Relaxed surfaces of CdHgSn2Cs4 (Pmma)

Miller indices refer to the conventional cell with roughly a = 7.0 Å, b = 11.9 Å, c = 8.6 Å. A slab's termination, or an adsorbate's site, needn't be the most stable one. Unless it was free, the lattice is the bulk crystal's, which may come from another functional.

A (010) slab (2 Cd, 8 Cs, 2 Hg and 4 Sn atoms), relaxed in r2SCAN+rVV10 with the first 4 atoms held:
16
Lattice="7.0148 0 0 0 8.5719 0 0 0 26.3235" pbc="T T F"
Cs 1.754 1.353 12.161
Cs 5.261 7.219 12.161
Cs 5.261 2.998 14.121
Cs 1.754 5.574 14.121
Cs 1.754 1.7 8.157
Cs 5.261 6.872 8.157
Sn 5.261 2.142 10.125
Sn 1.754 6.43 10.125
Hg 0 4.286 10.275
Hg 3.507 4.286 10.275
Cd 0 0 16.072
Cd 3.507 0 16.072
Sn 1.754 2.139 16.184
Sn 5.261 6.433 16.184
Cs 5.261 2.719 18.158
Cs 1.754 5.853 18.158

A (011) slab (4 Cd, 16 Cs, 4 Hg and 8 Sn atoms), relaxed in r2SCAN+rVV10 with the first 12 atoms held:
32
Lattice="7.0148 0 0 0 14.6691 0 0 0 30.1674" pbc="T T F"
Cs 5.261 10.66 12.826
Cs 5.261 3.38 12.866
Sn 1.754 1.241 13.329
Sn 1.754 8.58 13.335
Cs 1.754 4.885 14.956
Cs 1.754 12.241 15.021
Cs 5.261 7.437 15.146
Cs 5.261 0.124 15.211
Sn 5.261 3.768 16.838
Sn 5.261 11.098 16.832
Cs 1.754 1.629 17.301
Cs 1.754 9.018 17.342
Cs 5.261 2.072 8.44
Cs 5.261 9.411 8.478
Sn 5.261 5.932 9.969
Sn 5.261 13.25 9.971
Cs 1.754 4.341 10.29
Cs 1.754 11.535 10.254
Cd 0.024 0.003 11.559
Cd 3.484 0.003 11.559
Hg 0.004 7.368 11.57
Hg 3.504 7.368 11.57
Cd 3.531 5.006 18.608
Cd 6.991 5.006 18.608
Hg 3.511 12.311 18.598
Hg 7.011 12.311 18.598
Cs 5.261 0.668 19.878
Cs 5.261 8.143 19.913
Sn 1.754 6.428 20.196
Sn 1.754 13.746 20.199
Cs 1.754 2.937 21.728
Cs 1.754 10.267 21.69

A (010) slab (2 Cd, 8 Cs, 2 Hg and 4 Sn atoms), relaxed in r2SCAN+rVV10 with the first 8 atoms held:
16
Lattice="7.0148 0 0 0 8.5719 0 0 0 28.2839" pbc="T T F"
Sn 5.261 2.155 12.136
Hg 0 4.286 12.136
Hg 3.507 4.286 12.136
Sn 1.754 6.417 12.136
Cs 1.754 1.353 14.121
Cs 5.261 7.219 14.121
Cs 5.261 2.998 16.082
Cs 1.754 5.574 16.082
Cs 5.261 3.683 8.439
Cs 1.754 1.37 10.258
Cs 5.261 7.311 10.289
Sn 1.754 2.04 17.82
Sn 5.261 6.393 17.936
Cd 3.567 8.56 17.948
Cd 6.955 8.56 17.948
Cs 1.754 5.351 20.044

A (021) slab (6 Cd, 24 Cs, 6 Hg and 12 Sn atoms), relaxed in r2SCAN+rVV10 with the first 34 atoms held:
48
Lattice="7.0148 0 0 0 20.8714 0 0 0 35.264" pbc="T T F"
Sn 1.754 1.745 12.759
Sn 5.261 12.206 12.777
Cs 1.754 5.723 13.079
Cs 1.754 10.414 13.95
Hg 0 13.956 13.992
Hg 3.507 13.956 13.992
Cs 5.261 17.498 14.034
Cs 5.261 1.318 14.906
Sn 5.261 5.296 15.225
Sn 1.754 15.707 15.208
Cs 1.754 19.72 15.577
Cs 1.754 3.434 16.375
Cd 0 7.041 16.437
Cd 3.507 7.041 16.437
Cs 5.261 10.648 16.499
Cs 5.261 15.233 17.296
Sn 1.754 8.786 17.648
Sn 5.261 19.247 17.666
Cs 1.754 12.764 17.968
Cs 1.754 17.456 18.839
Hg 0 0.126 18.881
Hg 3.507 0.126 18.881
Cs 5.261 3.668 18.923
Cs 5.261 8.359 19.795
Sn 1.754 1.876 20.097
Sn 5.261 12.337 20.114
Cs 1.754 5.89 20.466
Cs 1.754 10.475 21.264
Cd 0 14.082 21.326
Cd 3.507 14.082 21.326
Cs 5.261 17.689 21.388
Cs 5.261 1.403 22.185
Sn 1.754 15.827 22.537
Sn 5.261 5.416 22.555
Cs 1.754 20.822 8.56
Sn 5.261 19.229 10.248
Cs 1.754 13.052 10.822
Cs 1.754 17.287 11.437
Cs 5.261 3.386 11.504
Cd 3.586 20.803 11.753
Cd 6.936 20.803 11.753
Hg 0.057 7.28 23.516
Hg 3.451 7.28 23.516
Cs 1.754 3.893 23.861
Cs 5.261 10.722 23.86
Cs 5.261 15.059 24.58
Sn 1.754 8.797 25.057
Cs 5.261 7.144 26.645

A (031) slab (6 Cd, 24 Cs, 6 Hg and 12 Sn atoms), relaxed in r2SCAN+rVV10 with the first 16 atoms held:
48
Lattice="7.0148 0 0 0 28.3374 0 0 0 25.3722" pbc="T T F"
Sn 5.261 4.456 11.791
Sn 5.261 18.631 11.794
Cs 5.261 0.439 12.119
Cs 5.261 9.886 12.117
Cs 5.261 24.122 12.125
Cs 5.261 14.657 12.165
Hg 0 6.39 12.686
Hg 3.507 6.39 12.686
Cd 0 20.558 12.686
Cd 3.507 20.558 12.686
Cs 1.754 16.995 13.247
Cs 1.754 26.459 13.207
Cs 1.754 2.894 13.256
Cs 1.754 12.341 13.253
Sn 1.754 8.324 13.581
Sn 1.754 22.486 13.578
Cs 5.261 0.665 7.344
Cs 5.261 14.985 7.406
Sn 5.261 10.688 8.394
Sn 5.261 24.895 8.374
Cs 5.261 6.867 8.61
Cs 5.261 21.039 8.649
Cd 0.09 12.502 9.326
Cd 3.417 12.502 9.326
Cs 1.754 23.48 9.409
Hg 0.062 26.693 9.411
Hg 3.445 26.693 9.411
Cs 1.754 9.179 9.476
Cs 1.754 4.151 9.702
Cs 1.754 18.28 9.662
Sn 1.754 0.46 9.97
Sn 1.754 14.607 9.957
Sn 5.261 12.319 15.402
Sn 5.261 26.51 15.415
Cs 5.261 8.629 15.67
Cs 5.261 22.837 15.711
Cs 5.261 3.6 15.896
Cd 3.598 0.277 16.046
Cd 6.925 0.277 16.046
Hg 3.569 14.424 15.962
Hg 6.953 14.424 15.962
Cs 5.261 17.637 15.963
Cs 1.754 20.078 16.723
Cs 1.754 5.912 16.762
Sn 1.754 2.092 16.978
Sn 1.754 16.222 16.998
Cs 1.754 12.115 18.029
Cs 1.754 26.132 17.966
